Relaxed structures: Fm-3m TiC(100) on F-43m AgI(100)

9 cells of TiC(100) on 4 of AgI(100), with [01-1] along [01-1]; the film is strained by +0.4% and +0.4% in the plane and +0.0% along its normal. The learned potential PET-MAD placed the film on the substrate, for up to three pairs of terminations. DFT then relaxed up to 6 Å on each side of the interface, with the rest of the substrate held and the rest of the film rigid, and the same atoms of each slab alone.

The interface (24 Ag, 54 C, 24 I and 54 Ti atoms), relaxed in r2SCAN+rVV10:
156
Lattice="0 9.2098 0 -9.2098 0 0 0 0 44.8" pbc="T T F"
I -0.005 2.928 7.155
I -4.61 7.533 7.155
I -4.616 2.31 7.324
I -0.011 6.915 7.324
Ag -0.034 0.338 7.828
Ag -4.639 4.943 7.828
Ag -7.055 2.163 8.809
Ag -2.179 2.174 8.806
Ag -6.784 6.778 8.806
Ag -2.45 6.768 8.809
I -2.315 4.547 10.533
I -6.898 4.552 10.531
I -6.92 9.152 10.533
I -2.293 9.157 10.531
Ag -4.605 0 12.178
Ag 0 0 12.178
Ag -4.605 4.605 12.178
Ag 0 4.605 12.178
I -4.605 2.302 13.806
I 0 2.302 13.806
I -4.605 6.907 13.806
I 0 6.907 13.806
Ag -6.907 2.302 15.434
Ag -2.302 2.302 15.434
Ag -6.907 6.907 15.434
Ag -2.302 6.907 15.434
I -6.907 0 17.062
I -2.302 0 17.062
I -6.907 4.605 17.062
I -2.302 4.605 17.062
Ag -4.605 0 18.691
Ag 0 0 18.691
Ag -4.605 4.605 18.691
Ag 0 4.605 18.691
I -9.137 2.311 20.275
I -4.543 2.313 20.322
I -0.03 6.894 20.331
I -4.69 6.883 20.367
Ag -2.185 2.681 21.914
Ag -6.803 2.377 21.98
Ag -2.319 6.77 21.959
Ag -6.983 6.606 22.085
I -1.783 0.15 23.291
I -6.618 9.124 23.39
I -7.8 4.389 23.671
I -3.031 4.665 23.683
Ag -0.943 2.754 24.59
Ag -4.168 8.967 24.662
C -4.011 2.738 26.835
C -0.922 2.735 26.81
C -0.924 5.822 26.839
Ti -8.588 1.184 26.936
Ti -5.557 1.218 26.939
Ti -2.461 1.198 26.912
C -7.058 2.729 26.863
Ti -8.58 4.292 26.875
Ti -5.535 4.277 26.926
Ti -2.482 4.296 26.871
C -7.06 5.826 26.872
C -4.012 5.82 26.859
Ti -5.552 7.336 26.946
Ti -2.449 7.34 26.935
Ti -8.602 7.352 26.947
C -7.083 8.876 26.897
C -3.999 8.873 26.854
C -0.918 8.871 26.871
C -8.608 1.212 29.01
C -5.531 1.206 29.013
C -2.463 1.21 28.993
Ti -7.074 2.747 29.023
Ti -3.994 2.744 29.013
Ti -0.928 2.749 29.004
C -8.606 4.275 28.994
C -5.533 4.275 29.007
C -2.461 4.274 28.99
Ti -7.073 5.806 29.03
Ti -3.996 5.808 29.023
Ti -0.927 5.802 29.016
C -8.606 7.342 29.021
C -5.532 7.348 29.017
C -2.464 7.345 29.006
Ti -7.067 8.879 29.042
Ti -4 8.882 29.025
Ti -0.931 8.882 29.029
Ti -8.606 1.209 31.174
Ti -5.532 1.21 31.173
Ti -2.464 1.209 31.172
C -7.069 2.742 31.167
C -3.997 2.741 31.162
C -0.93 2.743 31.157
Ti -8.606 4.275 31.173
Ti -5.533 4.275 31.173
Ti -2.462 4.275 31.168
C -7.069 5.81 31.169
C -3.998 5.81 31.165
C -0.93 5.809 31.164
Ti -8.606 7.344 31.175
Ti -5.532 7.343 31.176
Ti -2.464 7.346 31.174
C -7.07 8.882 31.172
C -3.997 8.882 31.164
C -0.931 8.882 31.167
C -8.604 1.205 33.335
C -5.534 1.205 33.335
C -2.464 1.205 33.335
Ti -7.069 2.743 33.328
Ti -3.999 2.743 33.328
Ti -0.93 2.743 33.328
C -8.604 4.275 33.335
C -5.534 4.275 33.335
C -2.464 4.275 33.335
Ti -7.069 5.813 33.328
Ti -3.999 5.813 33.328
Ti -0.93 5.813 33.328
C -8.604 7.345 33.335
C -5.534 7.345 33.335
C -2.464 7.345 33.335
Ti -7.069 8.883 33.328
Ti -3.999 8.883 33.328
Ti -0.93 8.883 33.328
Ti -8.604 1.208 35.469
Ti -5.534 1.208 35.469
Ti -2.465 1.208 35.469
C -7.07 2.74 35.485
C -4 2.74 35.485
C -0.93 2.74 35.485
Ti -8.604 4.277 35.469
Ti -5.534 4.277 35.469
Ti -2.465 4.277 35.469
C -7.07 5.81 35.485
C -4 5.81 35.485
C -0.93 5.81 35.485
Ti -8.604 7.347 35.469
Ti -5.534 7.347 35.469
Ti -2.465 7.347 35.469
C -7.07 8.88 35.485
C -4 8.88 35.485
C -0.93 8.88 35.485
Ti -7.07 2.741 37.554
Ti -4 2.741 37.554
Ti -0.93 2.741 37.554
Ti -7.07 5.811 37.554
Ti -4 5.811 37.554
Ti -0.93 5.811 37.554
Ti -7.07 8.881 37.554
Ti -4 8.881 37.554
Ti -0.93 8.881 37.554
C -8.604 1.206 37.653
C -5.534 1.206 37.653
C -2.464 1.206 37.653
C -8.604 4.276 37.653
C -5.534 4.276 37.653
C -2.464 4.276 37.653
C -8.604 7.345 37.653
C -5.534 7.345 37.653
C -2.464 7.345 37.653

The strained slab of Fm-3m TiC(100) alone (54 C and 54 Ti atoms), relaxed in r2SCAN+rVV10:
108
Lattice="0 9.2098 0 -9.2098 0 0 0 0 24" pbc="T T F"
C -7.069 2.74 6.593
C -3.998 2.74 6.593
C -0.929 2.74 6.593
C -7.069 5.81 6.593
C -3.999 5.81 6.593
C -0.929 5.81 6.593
C -7.069 8.88 6.593
C -3.999 8.88 6.593
C -0.929 8.88 6.593
Ti -8.603 1.206 6.682
Ti -5.533 1.206 6.682
Ti -2.464 1.206 6.682
Ti -8.603 4.276 6.682
Ti -5.533 4.276 6.682
Ti -2.464 4.276 6.682
Ti -8.603 7.346 6.682
Ti -5.533 7.346 6.682
Ti -2.464 7.346 6.682
C -8.603 1.206 8.758
C -5.533 1.206 8.758
C -2.464 1.206 8.758
Ti -7.069 2.741 8.776
Ti -3.998 2.741 8.776
Ti -0.929 2.741 8.776
C -8.603 4.276 8.758
C -5.533 4.276 8.758
C -2.464 4.276 8.758
Ti -7.068 5.811 8.776
Ti -3.998 5.811 8.776
Ti -0.929 5.811 8.776
C -8.603 7.346 8.758
C -5.534 7.346 8.758
C -2.464 7.346 8.758
Ti -7.069 8.881 8.776
Ti -3.998 8.881 8.776
Ti -0.929 8.881 8.776
Ti -8.603 1.206 10.925
Ti -5.533 1.206 10.925
Ti -2.463 1.206 10.925
C -7.068 2.741 10.914
C -3.998 2.741 10.914
C -0.929 2.741 10.914
Ti -8.603 4.276 10.925
Ti -5.533 4.276 10.925
Ti -2.463 4.276 10.925
C -7.068 5.811 10.914
C -3.998 5.811 10.914
C -0.929 5.811 10.914
Ti -8.603 7.346 10.925
Ti -5.533 7.346 10.925
Ti -2.463 7.346 10.925
C -7.068 8.88 10.914
C -3.998 8.88 10.914
C -0.928 8.88 10.914
C -8.603 1.204 13.085
C -5.533 1.204 13.085
C -2.463 1.204 13.085
Ti -7.068 2.742 13.078
Ti -3.998 2.742 13.078
Ti -0.929 2.742 13.078
C -8.603 4.274 13.085
C -5.533 4.274 13.085
C -2.463 4.274 13.085
Ti -7.068 5.812 13.078
Ti -3.998 5.812 13.078
Ti -0.929 5.812 13.078
C -8.603 7.344 13.085
C -5.533 7.344 13.085
C -2.463 7.344 13.085
Ti -7.068 8.882 13.078
Ti -3.998 8.882 13.078
Ti -0.929 8.882 13.078
Ti -8.603 1.207 15.219
Ti -5.533 1.207 15.219
Ti -2.464 1.207 15.219
C -7.069 2.739 15.235
C -3.999 2.739 15.235
C -0.929 2.739 15.235
Ti -8.603 4.277 15.219
Ti -5.533 4.277 15.219
Ti -2.464 4.277 15.219
C -7.069 5.809 15.235
C -3.999 5.809 15.235
C -0.929 5.809 15.235
Ti -8.603 7.346 15.219
Ti -5.533 7.346 15.219
Ti -2.464 7.346 15.219
C -7.069 8.879 15.235
C -3.999 8.879 15.235
C -0.929 8.879 15.235
Ti -7.069 2.74 17.304
Ti -3.999 2.74 17.304
Ti -0.929 2.74 17.304
Ti -7.069 5.81 17.304
Ti -3.999 5.81 17.304
Ti -0.929 5.81 17.304
Ti -7.069 8.88 17.304
Ti -3.999 8.88 17.304
Ti -0.929 8.88 17.304
C -8.603 1.205 17.404
C -5.533 1.205 17.404
C -2.463 1.205 17.404
C -8.603 4.275 17.404
C -5.533 4.275 17.404
C -2.463 4.275 17.404
C -8.603 7.345 17.404
C -5.533 7.345 17.404
C -2.463 7.345 17.404

The interface (24 Ag, 54 C, 24 I and 54 Ti atoms), relaxed in r2SCAN+rVV10:
156
Lattice="0 9.2098 0 -9.2098 0 0 0 0 48" pbc="T T F"
I -4.606 2.317 7.073
I -0.002 6.922 7.073
Ag -6.093 2.304 9.322
Ag -3.118 2.318 9.323
Ag -7.723 6.923 9.323
Ag -1.488 6.909 9.322
I -6.908 0.013 10.739
I -2.306 0.01 10.723
I -6.911 4.615 10.723
I -2.303 4.618 10.739
Ag -0.009 0.016 12.405
Ag -9.203 4.588 12.407
Ag -4.614 4.621 12.405
Ag -4.598 9.193 12.407
I -4.605 2.302 14.03
I 0 2.302 14.03
I -4.605 6.907 14.03
I 0 6.907 14.03
Ag -6.907 2.302 15.658
Ag -2.302 2.302 15.658
Ag -6.907 6.907 15.658
Ag -2.302 6.907 15.658
I -6.907 0 17.286
I -2.302 0 17.286
I -6.907 4.605 17.286
I -2.302 4.605 17.286
Ag -4.605 0 18.914
Ag 0 0 18.914
Ag -4.605 4.605 18.914
Ag 0 4.605 18.914
I -4.605 2.302 20.542
I 0 2.302 20.542
I -4.605 6.907 20.542
I 0 6.907 20.542
Ag -2.31 2.014 22.147
Ag -6.904 2.168 22.179
Ag -6.916 6.94 22.178
Ag -2.302 7.124 22.16
I -2.269 4.57 23.38
I -6.888 4.562 23.782
I -6.88 9.162 24.011
I -2.294 9.182 23.982
Ag -0.044 3.934 25.037
Ag -4.513 5.171 25.02
Ag -9.078 1.022 25.301
Ag -4.688 8.074 25.313
I -1.183 2.589 27.078
I -3.348 6.494 27.065
C -8.369 1.416 30.123
C -5.306 1.421 30.115
C -2.245 1.413 30.132
C -8.373 4.493 30.115
C -5.309 4.489 30.114
C -2.237 4.492 30.115
C -8.377 7.56 30.115
C -5.316 7.566 30.127
C -2.227 7.568 30.133
Ti -6.838 2.955 30.208
Ti -3.774 2.954 30.209
Ti -0.696 2.956 30.177
Ti -6.844 6.027 30.209
Ti -3.776 6.027 30.178
Ti -0.699 6.028 30.21
Ti -6.841 9.096 30.213
Ti -3.771 9.1 30.216
Ti -0.701 9.091 30.216
Ti -8.378 1.423 32.299
Ti -5.307 1.422 32.304
Ti -2.233 1.425 32.3
C -6.841 2.956 32.282
C -3.771 2.957 32.281
C -0.701 2.956 32.28
Ti -8.378 4.488 32.298
Ti -5.304 4.493 32.298
Ti -2.236 4.491 32.294
C -6.842 6.025 32.282
C -3.772 6.026 32.28
C -0.701 6.024 32.281
Ti -8.376 7.56 32.305
Ti -5.305 7.559 32.299
Ti -2.239 7.557 32.3
C -6.841 9.096 32.285
C -3.773 9.095 32.285
C -0.7 9.096 32.285
C -8.376 1.422 34.441
C -5.306 1.421 34.439
C -2.236 1.421 34.441
Ti -6.841 2.957 34.449
Ti -3.771 2.957 34.449
Ti -0.701 2.957 34.447
C -8.376 4.49 34.439
C -5.306 4.491 34.439
C -2.236 4.491 34.439
Ti -6.841 6.025 34.449
Ti -3.771 6.025 34.447
Ti -0.702 6.025 34.449
C -8.376 7.56 34.439
C -5.306 7.56 34.441
C -2.236 7.561 34.441
Ti -6.841 9.096 34.449
Ti -3.77 9.096 34.45
Ti -0.702 9.095 34.45
Ti -8.376 1.422 36.602
Ti -5.306 1.422 36.602
Ti -2.236 1.422 36.602
C -6.84 2.954 36.61
C -3.771 2.954 36.61
C -0.701 2.954 36.61
Ti -8.376 4.492 36.602
Ti -5.306 4.492 36.602
Ti -2.236 4.492 36.602
C -6.84 6.024 36.61
C -3.771 6.024 36.61
C -0.701 6.024 36.61
Ti -8.376 7.562 36.602
Ti -5.306 7.562 36.602
Ti -2.236 7.562 36.602
C -6.84 9.094 36.61
C -3.771 9.094 36.61
C -0.701 9.094 36.61
Ti -6.841 2.957 38.744
Ti -3.771 2.957 38.744
Ti -0.701 2.957 38.744
Ti -6.841 6.027 38.744
Ti -3.771 6.027 38.744
Ti -0.701 6.027 38.744
Ti -6.841 9.097 38.744
Ti -3.771 9.097 38.744
Ti -0.701 9.097 38.744
C -8.377 1.419 38.76
C -5.307 1.419 38.76
C -2.237 1.419 38.76
C -8.377 4.489 38.76
C -5.307 4.489 38.76
C -2.237 4.489 38.76
C -8.377 7.559 38.76
C -5.307 7.559 38.76
C -2.237 7.559 38.76
Ti -8.377 1.421 40.829
Ti -5.307 1.421 40.829
Ti -2.237 1.421 40.829
Ti -8.377 4.491 40.829
Ti -5.307 4.491 40.829
Ti -2.237 4.491 40.829
Ti -8.377 7.561 40.829
Ti -5.307 7.561 40.829
Ti -2.237 7.561 40.829
C -6.841 2.955 40.928
C -3.771 2.955 40.928
C -0.701 2.955 40.928
C -6.841 6.025 40.928
C -3.771 6.025 40.928
C -0.701 6.025 40.928
C -6.841 9.095 40.928
C -3.771 9.095 40.928
C -0.701 9.095 40.928
